Relaxed crystal structures

Na2BaTe2 (P-3m1), relaxed in r2SCAN+rVV10:
{"group": "P-3m1", "cell": {"a": 5.043, "c": 8.207}, "sites": [["Ba", "1a", 0, 0, 0], ["Na", "2d", "1/3", "2/3", 0.6253], ["Te", "2d", "1/3", "2/3", 0.242]]}

Rb2BaTe2 (P-3m1), relaxed in r2SCAN+rVV10:
{"group": "P-3m1", "cell": {"a": 5.44, "c": 8.949}, "sites": [["Ba", "1a", 0, 0, 0], ["Rb", "2d", "1/3", "2/3", 0.6275], ["Te", "2d", "1/3", "2/3", 0.2013]]}

K2BaPo2 (P-3m1), relaxed in r2SCAN+rVV10:
{"group": "P-3m1", "cell": {"a": 5.469, "c": 8.81}, "sites": [["Ba", "1a", 0, 0, 0], ["K", "2d", "1/3", "2/3", 0.63], ["Po", "2d", "1/3", "2/3", 0.2115]]}

K2BaTe2 (Pnma), relaxed in r2SCAN+rVV10:
{"group": "Pbnm", "cell": {"a": 12.737, "b": 13.642, "c": 4.909}, "sites": [["Te", "4c", 0.3184, 0.9978, 0.25], ["Te", "4c", 0.4991, 0.3019, 0.25], ["K", "4c", 0.8772, 0.0403, 0.25], ["Ba", "4c", 0.5487, 0.8732, 0.25], ["K", "4c", 0.2054, 0.2334, 0.25]]}

K2BaTe2 (C2/m), relaxed in r2SCAN+rVV10:
{"group": "C2/m", "cell": {"a": 20.553, "b": 5.203, "c": 12.902, "beta": 99.96}, "sites": [["Te", "4i", 0.6403, 0, 0.4765], ["Te", "4i", 0.6728, 0, 0.1344], ["Te", "4i", 0.9717, 0, 0.1769], ["Ba", "4i", 0.1311, 0, 0.2924], ["K", "4i", 0.8202, 0, 0.0366], ["K", "4i", 0.795, 0, 0.3677], ["K", "4i", 0.4697, 0, 0.3493], ["Ba", "2b", 0, 0.5, 0]]}
